Relaxed surfaces of SnLi4Pd2 (R-3m)

Miller indices refer to the conventional cell with roughly a = 4.4 Å, c = 18.8 Å. A slab's termination, or an adsorbate's site, needn't be the most stable one. Unless it was free, the lattice is the bulk crystal's, which may come from another functional.

A (11-20) slab (20 Li, 10 Pd and 5 Sn atoms), relaxed in r2SCAN+rVV10:
35
Lattice="6.8974 0 0 -2.8459 7.1266 0 0 0 23.141" pbc="T T F"
Li 2.536 0.982 6.852
Li 0.225 3.009 6.873
Li 3.826 4.117 6.873
Li 1.515 6.145 6.852
Sn 0 0 7.225
Pd 4.923 1.793 7.421
Pd -0.871 5.334 7.421
Li 2.902 2.546 9.141
Li 1.15 4.581 9.141
Sn -1.423 3.563 9.339
Pd 0.436 1.588 9.366
Pd 3.616 5.538 9.366
Li 4.86 0.466 9.462
Li -0.809 6.66 9.462
Sn 0 0 11.57
Li 2.563 1.138 11.57
Pd 5.096 2.032 11.57
Li 0.616 3.089 11.57
Li 3.436 4.037 11.57
Pd -1.044 5.094 11.57
Li 1.489 5.989 11.57
Li 4.86 0.466 13.679
Li -0.809 6.66 13.679
Pd 0.436 1.588 13.775
Sn -1.423 3.563 13.802
Pd 3.616 5.538 13.775
Li 2.902 2.546 14
Li 1.15 4.581 14
Pd 4.923 1.793 15.72
Pd -0.871 5.334 15.72
Sn 0 0 15.916
Li 2.536 0.982 16.288
Li 0.225 3.009 16.268
Li 3.826 4.117 16.268
Li 1.515 6.145 16.288

A (0001) slab (8 Li, 4 Pd and 2 Sn atoms), relaxed in r2SCAN+rVV10:
14
Lattice="4.4305 0 0 -2.2152 3.8369 0 0 0 26.1573" pbc="T T F"
Li 0 0 7.086
Li 0 2.558 8.298
Pd 2.215 1.279 8.889
Sn 0 0 9.858
Pd 0 2.558 10.876
Li 2.215 1.279 11.513
Li 0 0 12.6
Li 0 2.558 13.558
Li 2.215 1.279 14.644
Pd 0 0 15.282
Sn 0 2.558 16.299
Pd 2.215 1.279 17.268
Li 0 0 17.859
Li 0 2.558 19.071

A (12-35) slab (32 Li, 16 Pd and 8 Sn atoms), relaxed in r2SCAN+rVV10:
56
Lattice="6.8974 0 0 1.4229 11.6353 0 0 0 24.8976" pbc="T T F"
Li 6.146 1.14 6.803
Li 6.769 7.755 7.313
Li 3.686 2.97 7.456
Pd 7.331 10.269 7.507
Li 3.155 10.67 7.538
Sn 5.451 5.179 7.795
Pd 3.951 0.478 8.377
Li 1.229 4.893 8.458
Pd 5.96 2.763 8.726
Li 3.545 7.24 8.709
Li 1.566 2.137 9.07
Sn 5.445 9.572 9.213
Li 6.205 0.118 9.414
Pd 3.598 4.653 9.642
Li 1.313 9.042 9.63
Pd 5.937 6.958 9.743
Li 3.58 11.387 10.295
Sn 4.055 2.086 10.451
Li 6.115 4.456 10.655
Li 1.506 6.526 10.726
Pd 3.599 8.83 10.997
Li 6.652 1.749 11.389
Pd 5.942 11.157 11.418
Li 1.963 3.818 11.526
Sn 4.105 6.3 11.708
Li 6.129 8.599 11.862
Li 1.534 10.647 12.023
Pd 2.223 1.357 12.33
Pd 4.457 3.731 12.567
Li 6.569 6.076 12.875
Li 1.974 8.124 13.035
Sn 3.998 10.423 13.189
Li 4.717 1.27 13.371
Li 6.926 3.339 13.509
Pd 2.161 5.566 13.479
Pd 4.504 7.893 13.901
Li 0.565 0.632 14.243
Li 6.597 10.197 14.172
Sn 2.625 3.001 14.446
Li 4.523 5.336 14.602
Pd 2.166 9.765 15.154
Pd 3.082 0.435 15.255
Li 6.79 7.681 15.267
Li 7.373 4.969 15.484
Sn 2.658 7.151 15.685
Li 5.114 2.951 15.828
Pd 0.72 2.325 16.172
Li 4.558 9.483 16.188
Li 5.451 0.194 16.44
Pd 2.729 4.61 16.521
Sn 2.652 11.544 17.103
Li 2.994 2.118 17.441
Li 4.948 6.053 17.36
Pd 7.669 6.454 17.391
Li 1.334 8.968 17.585
Li 0.534 3.948 18.095

A (10-14) slab (16 Li, 8 Pd and 4 Sn atoms), relaxed in r2SCAN+rVV10:
28
Lattice="4.4305 0 0 0 8.1977 0 0 0 25.8556" pbc="T T F"
Li 0 3.574 7.047
Li 2.215 6.604 7.228
Pd 0 7.758 8.24
Sn 2.215 1.109 8.318
Pd 0 2.299 9.109
Li 2.215 3.85 9.292
Li 0 5.473 9.568
Li 2.215 7.047 9.955
Li 0 0.371 10.707
Pd 2.215 1.873 11.033
Sn 0 3.433 11.503
Pd 2.215 5.013 11.712
Li 0 6.209 12.396
Li 2.215 7.888 12.59
Li 0 1.324 13.265
Li 2.215 3.003 13.46
Pd 0 4.199 14.144
Sn 2.215 5.779 14.352
Pd 0 7.339 14.823
Li 2.215 0.643 15.149
Li 0 2.165 15.9
Li 2.215 3.739 16.287
Li 0 5.362 16.564
Pd 2.215 6.913 16.747
Sn 0 8.103 17.537
Pd 2.215 1.454 17.615
Li 0 2.608 18.628
Li 2.215 5.638 18.808

A (12-32) slab (64 Li, 32 Pd and 16 Sn atoms), relaxed in r2SCAN+rVV10:
112
Lattice="9.3184 0 0 1.7847 16.2981 0 0 0 25.7518" pbc="T T F"
Li 2.537 13.267 7.237
Li 1.278 2.142 7.328
Li 1.629 5.336 7.32
Sn 10.957 16.085 7.3
Li 3.873 0.962 7.514
Li 1.983 9.845 7.494
Li 4.844 9.067 7.554
Li 5.972 13.495 7.929
Li 5.098 5.532 7.997
Pd 4.055 15.28 7.953
Pd 3.121 7.228 8.118
Pd 3.428 3.571 8.246
Pd 4.274 11.573 8.263
Li 7.934 7.989 8.534
Sn 5.934 2.604 8.647
Sn 6.857 10.734 8.613
Li 8.037 4.547 8.728
Li 8.928 12.699 8.702
Li 8.427 16.018 8.666
Pd 8.407 1.617 9.098
Pd 9.35 9.963 9.348
Pd 9.887 6.509 9.468
Pd 10.668 14.588 9.451
Li 1.056 3.537 9.613
Li 1.958 11.694 9.64
Li 1.376 0.388 9.796
Li 2.251 8.608 9.895
Sn 3.847 13.63 10.002
Sn 2.988 5.475 10.073
Li 4.915 7.56 10.121
Li 5.789 15.638 10.102
Li 3.576 2.403 10.371
Li 4.468 10.538 10.431
Pd 6.268 12.541 10.544
Pd 5.419 4.418 10.572
Li 7.289 6.326 10.779
Pd 5.82 1.133 10.907
Pd 6.765 9.335 10.902
Li 8.159 14.413 10.906
Li 7.607 3.061 11.192
Li 8.492 11.353 11.235
Sn 8.26 0.09 11.376
Sn 9.169 8.254 11.422
Li 9.749 5.281 11.686
Li 10.678 13.433 11.779
Li 0.837 2.021 11.884
Li 1.716 10.227 11.949
Pd 2.26 7.166 12.09
Pd 3.155 15.318 12.057
Pd 2.649 3.956 12.285
Pd 3.568 12.155 12.282
Li 3.287 0.802 12.452
Li 5.369 14.079 12.534
Li 4.473 5.93 12.584
Li 4.153 8.971 12.587
Sn 5.101 2.86 12.877
Sn 6.002 11.029 12.874
Li 6.95 4.918 13.165
Li 6.63 7.96 13.168
Li 7.518 16.108 13.218
Li 7.816 13.088 13.299
Pd 7.535 1.734 13.47
Pd 8.454 9.934 13.467
Pd 8.843 6.723 13.662
Pd 9.733 14.87 13.695
Li 9.387 3.662 13.803
Li 10.266 11.868 13.868
Li 0.425 0.457 13.973
Li 1.354 8.608 14.066
Sn 1.934 5.635 14.33
Sn 2.843 13.799 14.376
Li 2.612 2.537 14.517
Li 3.496 10.828 14.56
Pd 5.283 12.756 14.845
Li 4.728 15.775 14.846
Pd 4.339 4.554 14.85
Li 3.814 7.563 14.973
Pd 4.835 1.349 15.208
Pd 5.684 9.472 15.18
Li 6.635 3.351 15.321
Li 7.527 11.486 15.381
Li 6.188 6.329 15.631
Li 7.099 14.549 15.649
Sn 8.115 8.414 15.679
Sn 7.256 0.259 15.75
Li 8.852 5.281 15.857
Li 9.727 13.502 15.956
Li 9.145 2.195 16.112
Li 10.047 10.353 16.139
Pd 1.216 7.381 16.283
Pd 2.22 15.599 16.3
Pd 1.753 3.926 16.404
Pd 2.696 12.272 16.654
Li 2.175 1.19 17.049
Li 3.066 9.342 17.023
Sn 4.246 3.155 17.138
Sn 5.169 11.285 17.104
Li 4.461 14.169 17.086
Li 3.169 5.9 17.218
Pd 6.83 2.316 17.489
Pd 7.675 10.318 17.506
Pd 7.982 6.661 17.634
Li 5.131 0.395 17.822
Li 6.005 8.358 17.755
Pd 8.832 14.907 17.799
Li 6.259 4.823 18.198
Li 7.23 12.927 18.238
Li 9.12 4.044 18.258
Li 9.474 8.553 18.432
Li 9.825 11.747 18.424
Li 8.566 0.622 18.514
Sn 1.931 14.103 18.452

A (1 2 -3 11) slab (40 Li, 20 Pd and 10 Sn atoms), relaxed in r2SCAN+rVV10:
70
Lattice="9.3184 0 0 -4.0521 10.4724 0 0 0 25.684" pbc="T T F"
Li 3.914 6.413 7.163
Li 2.048 9.933 7.228
Li 6.194 3.564 7.76
Pd 4.419 1.558 8.041
Sn 6.084 8.081 7.968
Li -0.997 9.86 7.961
Li 8.909 0.398 8.073
Li 1.214 7.223 8.248
Pd 3.339 4.091 8.387
Pd 3.629 8.567 8.929
Sn 1.922 1.915 8.981
Pd 5.496 5.743 9.094
Li 0.61 4.413 9.178
Li 6.408 0.878 9.445
Li -1.34 7.022 9.557
Pd -2.87 9.937 9.884
Li 4.783 3.12 10.036
Sn 2.993 6.121 10.032
Pd -0.445 2.119 10.23
Li 7.4 4.54 10.438
Li 3.84 0.609 10.45
Li 1.475 8.702 10.456
Li 5.461 7.651 10.831
Pd 2.306 3.625 11.097
Pd 0.558 6.258 11.178
Sn 4.059 10.151 11.153
Li -1.107 8.835 11.535
Li 6.756 2.242 11.775
Li 4.884 5.08 11.81
Li 1.388 1.283 11.868
Pd 3.284 7.726 12.186
Pd 5.583 0.002 12.331
Sn -0.052 3.825 12.357
Li 4.115 2.467 12.663
Li -1.637 6.343 12.658
Li 2.368 5.473 13.026
Li -3.383 9.348 13.021
Sn 0.784 7.99 13.327
Pd 8.519 1.341 13.353
Pd 6.766 4.09 13.498
Li 3.396 0.06 13.816
Li 5.166 6.735 13.874
Li 3.294 9.574 13.909
Li 1.838 2.98 14.149
Sn 5.991 1.665 14.531
Pd 0.174 5.558 14.506
Pd -1.574 8.191 14.587
Li 4.589 4.164 14.853
Li 0.943 0.735 15.234
Li -0.743 3.113 15.228
Li 2.65 7.275 15.246
Pd 1.177 9.696 15.454
Li 5.267 8.696 15.648
Sn 7.057 5.695 15.652
Pd 3.602 1.879 15.8
Li 2.072 4.794 16.127
Li 7.694 0.465 16.239
Li 0.121 7.402 16.506
Pd 4.554 6.073 16.59
Sn -1.191 9.901 16.703
Pd 6.421 3.248 16.755
Pd -2.607 7.725 17.297
Li -0.483 4.592 17.436
Li 5.193 0.945 17.611
Pd -3.687 10.258 17.643
Li 1.729 1.956 17.723
Sn 3.966 3.735 17.716
Li 3.856 8.252 17.924
Li 8.002 1.883 18.456
Li 6.136 5.403 18.521

A (01-12) slab (32 Li, 16 Pd and 8 Sn atoms), relaxed in r2SCAN+rVV10:
56
Lattice="6.8974 0 0 0 8.861 0 0 0 28.5332" pbc="T T F"
Sn 0.057 0 7.311
Li 5.225 2.453 7.611
Li 5.225 6.408 7.611
Li 2.79 0 7.834
Li 2.238 4.43 7.879
Pd 0.568 2.092 8.844
Pd 0.568 6.769 8.844
Pd 5.075 0 9.17
Pd 4.755 4.43 9.285
Li 3.001 2.248 9.556
Li 3.001 6.613 9.556
Li 0.404 4.43 9.971
Li 0.694 0 10.263
Sn 5.488 2.2 10.68
Sn 5.488 6.661 10.68
Li 3.476 0 11.273
Li 3.299 4.43 11.307
Li 1.134 2.291 11.722
Li 1.134 6.57 11.722
Pd 5.875 4.43 12.219
Pd 5.889 0 12.272
Pd 3.604 2.209 12.698
Pd 3.604 6.652 12.698
Li 1.522 0 13.228
Li 1.477 4.43 13.353
Li 6.036 2.236 13.681
Li 6.036 6.625 13.681
Sn 4.072 4.43 14.241
Sn 4.031 0 14.292
Li 2.067 2.194 14.852
Li 2.067 6.667 14.852
Li 6.626 0 15.18
Li 6.581 4.43 15.306
Pd 4.499 2.222 15.835
Pd 4.499 6.639 15.835
Pd 2.228 0 16.314
Pd 2.214 4.43 16.261
Li 0.071 2.139 16.811
Li 0.071 6.722 16.811
Li 4.804 0 17.227
Li 4.627 4.43 17.26
Sn 2.615 2.23 17.853
Sn 2.615 6.631 17.853
Li 0.511 4.43 18.27
Li 0.802 0 18.562
Li 5.101 2.183 18.977
Li 5.101 6.678 18.977
Pd 3.348 0 19.248
Pd 3.028 4.43 19.363
Pd 0.638 2.338 19.689
Pd 0.638 6.523 19.689
Li 5.865 0 20.654
Li 5.313 4.43 20.7
Li 2.878 1.978 20.922
Li 2.878 6.883 20.922
Sn 1.149 4.43 21.222

A (21-31) slab (32 Li, 16 Pd and 8 Sn atoms), relaxed in r2SCAN+rVV10 with the first 21 atoms held:
56
Lattice="6.8974 0 0 2.6285 10.917 0 0 0 25.6513" pbc="T T F"
Pd 5.907 5.906 10.849
Li 3.47 4.953 11.047
Li 7.479 3.824 11.281
Pd 5.042 2.871 11.478
Li 2.541 1.893 11.681
Sn 6.897 0.899 11.887
Li 6.985 10.823 12.093
Pd 4.484 9.844 12.295
Li 8.944 8.891 12.493
Li 6.056 7.762 12.727
Pd 3.619 6.809 12.924
Li 8.015 5.831 13.127
Sn 5.474 4.838 13.333
Li 2.934 3.844 13.539
Pd 7.33 2.866 13.742
Li 4.893 1.913 13.939
Li 2.005 0.784 14.173
Pd 9.093 10.748 14.371
Li 6.592 9.77 14.573
Sn 4.051 8.776 14.779
Li 8.408 7.783 14.985
Li 2.253 1.443 7.141
Pd 4.959 1.917 7.439
Li 6.712 10.16 7.37
Sn 6.77 0.019 7.673
Li 2.191 7.961 7.945
Li 5.785 6.868 8.149
Pd 4.456 9.162 8.156
Li 1.2 4.676 8.398
Pd 3.521 5.818 8.794
Sn 5.482 3.971 8.998
Li 3.011 2.913 9.244
Pd 7.341 2.035 9.38
Li 4.886 0.957 9.68
Li 2.003 0.004 9.849
Li 6.62 8.879 10.034
Pd 9.102 9.814 10.092
Sn 4.068 7.864 10.437
Li 8.374 6.799 10.466
Pd 5.935 6.833 15.168
Li 3.489 5.77 15.349
Li 7.51 4.786 15.5
Pd 5.07 3.742 15.836
Li 2.606 2.829 16.145
Sn 6.922 1.79 16.219
Li 4.366 0.783 16.445
Pd 4.586 10.836 16.436
Li 9.181 9.791 16.991
Pd 3.606 7.513 17.072
Li 5.859 8.749 17.275
Sn 5.553 5.746 17.613
Li 8.098 6.762 17.618
Pd 7.509 3.897 17.773
Li 3.003 4.83 18.117
Li 5.258 2.873 18.348
Li 1.759 1.545 18.511

A (12-32) slab (32 Li, 16 Pd and 8 Sn atoms), relaxed in r2SCAN+rVV10 with the first 21 atoms held:
56
Lattice="8.1977 0 0 -1.0144 9.263 0 0 0 25.5198" pbc="T T F"
Li 6.927 3.105 10.802
Li 1.905 3.821 10.978
Sn 4.789 4.763 11.21
Li -0.525 5.705 11.442
Li 2.651 6.42 11.618
Pd 5.622 7.295 11.834
Pd 0.547 8.052 12.02
Li 3.518 8.927 12.236
Li 7.708 0.38 12.412
Sn 2.394 1.322 12.644
Li 5.279 2.264 12.876
Li 0.257 2.98 13.052
Pd 3.228 3.854 13.268
Pd 6.35 4.612 13.454
Li 1.123 5.486 13.67
Li 4.299 6.202 13.846
Sn 7.183 7.144 14.078
Li 1.87 8.086 14.31
Li 5.046 8.802 14.486
Pd 0.833 0.413 14.702
Pd 3.956 1.171 14.888
Li -0.634 6.855 7.093
Li 3.011 6.751 7.216
Li 4.436 0.421 7.458
Li 7.959 1.051 7.761
Pd 5.481 8.167 7.865
Pd 0.896 8.887 7.97
Sn 2.501 2.276 8.359
Li 5.237 3.499 8.419
Li 0.307 4.076 8.618
Pd 3.116 4.81 9.076
Pd 6.39 5.715 9.242
Li 1.167 6.556 9.329
Li 4.197 7.161 9.644
Sn 7.238 8.217 9.81
Li 6.014 0.641 9.943
Li 1.97 9.161 10.11
Pd 0.822 1.496 10.328
Pd 3.978 2.249 10.624
Li 1.797 2.769 15.2
Li 6.991 2.007 15.321
Sn 4.792 3.697 15.508
Li -0.454 4.73 15.682
Li 2.628 5.365 15.951
Pd 5.515 6.276 16.056
Pd 0.533 7.101 16.367
Li 3.461 7.804 16.773
Li 6.657 8.65 16.79
Sn 2.334 0.366 16.917
Pd 2.948 2.978 17.319
Li 5.028 1.5 17.543
Pd 6.509 3.665 17.529
Li 0.391 2.18 17.903
Li 1.217 4.843 18.205
Sn 7.03 6.174 18.205
Li 4.401 4.937 18.305

A (01-15) slab (16 Li, 8 Pd and 4 Sn atoms), relaxed in r2SCAN+rVV10:
28
Lattice="4.4305 0 0 2.2152 9.0512 0 0 0 24.667" pbc="T T F"
Li 4.434 2.756 7.354
Pd 2.209 0.835 7.551
Li 2.212 5.35 7.826
Li 4.425 0.037 8.277
Sn 4.419 7.298 8.361
Li 2.22 2.83 9.066
Pd 4.428 4.791 9.347
Pd 2.204 7.023 9.873
Li 2.22 0.33 10.105
Li 4.436 2.494 10.66
Sn 2.21 4.612 11.037
Li 4.421 6.609 11.287
Li 2.22 8.931 11.637
Pd 2.221 2.085 12.075
Pd 4.424 4.301 12.592
Li 2.21 6.506 13.03
Li 4.44 8.828 13.38
Sn 4.436 1.774 13.63
Li 2.21 3.892 14.007
Li 4.426 6.055 14.562
Pd 2.227 8.414 14.794
Pd 2.218 1.594 15.32
Li 4.426 3.556 15.601
Sn 4.442 8.139 16.306
Li 2.221 6.348 16.39
Li 4.434 1.036 16.841
Pd 4.437 5.551 17.116
Li 2.212 3.63 17.313

A (22-43) slab (40 Li, 20 Pd and 10 Sn atoms), relaxed in r2SCAN+rVV10 with the first 26 atoms held:
70
Lattice="7.6738 0 0 1.279 13.0012 0 0 0 25.0089" pbc="T T F"
Pd 7.674 4.595 10.529
Sn 2.558 5.557 10.695
Pd 5.116 6.519 10.861
Li 7.674 7.181 10.976
Li 2.558 8.253 11.161
Li 5.116 9.173 11.32
Li 7.674 10.245 11.506
Pd 2.558 10.907 11.62
Sn 5.116 11.869 11.787
Pd 7.674 12.831 11.953
Li 1.279 0.492 12.067
Li 3.837 1.564 12.253
Li 6.395 2.484 12.412
Li 1.279 3.556 12.597
Pd 3.837 4.217 12.712
Sn 6.395 5.18 12.878
Pd 1.279 6.142 13.044
Li 3.837 6.803 13.159
Li 6.395 7.875 13.344
Li 1.279 8.795 13.503
Li 3.837 9.867 13.689
Pd 6.395 10.529 13.803
Sn 1.279 11.491 13.969
Pd 3.837 12.453 14.136
Li 5.116 0.114 14.25
Li 7.674 1.186 14.436
Li 7.666 11.139 6.937
Li 1.065 0.967 7.412
Sn 5.081 12.35 7.45
Pd 2.573 11.469 7.532
Li 3.813 2.164 7.736
Li 6.267 3.245 7.688
Pd 6.178 0.591 7.829
Li 1.403 4.553 8.076
Sn 6.39 5.905 8.546
Li 3.706 7.313 8.482
Pd 3.972 4.705 8.583
Li 6.452 8.702 8.784
Pd 1.156 6.98 8.905
Li 1.375 9.561 9.003
Li 3.931 10.503 9.381
Pd 6.437 11.257 9.475
Sn 1.264 12.285 9.63
Pd 2.553 0.18 9.708
Li 7.636 2.035 9.884
Li 5.044 0.892 9.97
Li 2.555 2.84 10.107
Li 5.191 3.861 10.484
Li 5.209 3.155 14.656
Li 2.582 2.001 14.857
Pd 7.709 3.872 14.965
Sn 2.579 4.754 15.08
Pd 5.099 5.794 15.221
Li 7.575 6.549 15.245
Li 2.465 7.462 15.471
Li 4.962 8.357 15.819
Pd 2.674 10.055 15.815
Li 7.736 9.639 15.973
Pd 7.586 12.247 16.146
Sn 5.127 11.103 16.154
Li 2.483 12.519 16.564
Li 6.541 1.84 16.831
Pd 4.126 3.376 16.798
Li 4.057 0.756 17.041
Sn 6.479 4.631 17.246
Pd 1.229 5.895 17.17
Li 1.539 3.294 17.344
Li 3.798 5.786 17.644
Li 2.179 8.512 17.884
Li 6.902 7.257 18.066

A (21-31) slab (48 Li, 24 Pd and 12 Sn atoms), relaxed in r2SCAN+rVV10:
84
Lattice="6.8974 0 0 2.6285 10.917 0 0 0 31.3993" pbc="T T F"
Li 6.126 9.246 6.543
Li 1.318 0.964 7.093
Li 5.016 2.086 7.192
Sn 8.575 10.418 7.827
Li 2.124 7.608 7.997
Pd 3.432 0.18 8.159
Li 5.289 6.737 8.33
Pd 4.099 9.235 8.298
Li 7.747 4.63 8.442
Li 2.654 2.707 9.123
Pd 3.174 5.573 9.167
Pd 6.985 1.801 9.299
Sn 5.235 3.888 9.263
Li 6.449 8.98 9.821
Li 4.716 1.034 10.033
Li 4.453 10.902 10.134
Pd 8.968 9.807 10.374
Li 8.102 6.765 10.583
Sn 3.857 7.805 10.597
Pd 5.68 5.864 11.024
Li 7.397 3.79 11.232
Li 3.295 4.833 11.474
Pd 4.994 2.886 11.76
Sn 6.841 0.941 12.036
Li 2.529 1.951 12.007
Li 6.902 10.689 12.308
Pd 4.298 9.791 12.499
Li 8.852 8.757 12.73
Li 6.014 7.821 12.805
Pd 3.632 6.83 13.152
Li 8.017 5.81 13.313
Sn 5.475 4.839 13.546
Pd 7.363 2.887 13.866
Li 2.953 3.836 13.913
Li 4.909 1.907 14.158
Li 1.962 0.731 14.377
Pd 9.041 10.706 14.521
Li 6.575 9.744 14.821
Sn 4.052 8.786 15.048
Li 8.42 7.812 15.166
Pd 5.951 6.824 15.332
Li 3.496 5.891 15.602
Li 7.453 4.684 15.797
Pd 4.998 3.75 16.067
Li 2.528 2.762 16.233
Sn 6.897 1.789 16.351
Li 4.374 0.83 16.578
Pd 4.537 10.786 16.879
Li 8.986 9.843 17.022
Li 6.04 8.667 17.241
Li 7.995 6.739 17.486
Pd 3.585 7.688 17.533
Sn 5.473 5.735 17.853
Li 2.932 4.764 18.086
Pd 7.317 3.745 18.247
Li 4.935 2.753 18.594
Li 2.096 1.817 18.669
Pd 6.651 0.783 18.9
Li 6.675 10.802 19.091
Li 8.42 8.623 19.392
Sn 4.108 9.633 19.364
Pd 5.955 7.689 19.639
Li 7.654 5.742 19.925
Li 3.551 6.785 20.167
Pd 5.269 4.71 20.375
Sn 7.092 2.769 20.803
Li 2.846 3.809 20.816
Pd 1.981 0.767 21.025
Li 9.125 10.589 21.265
Li 6.233 9.54 21.366
Li 4.5 1.595 21.579
Sn 5.714 6.687 22.137
Pd 3.964 8.773 22.1
Pd 7.775 5.001 22.233
Li 8.294 7.868 22.277
Li 3.202 5.945 22.957
Pd 6.849 1.339 23.101
Li 5.66 3.837 23.07
Pd 7.517 10.394 23.24
Li 1.928 2.966 23.402
Sn 2.374 0.156 23.572
Li 5.932 8.488 24.207
Li 2.733 9.61 24.307
Li 4.823 1.328 24.856
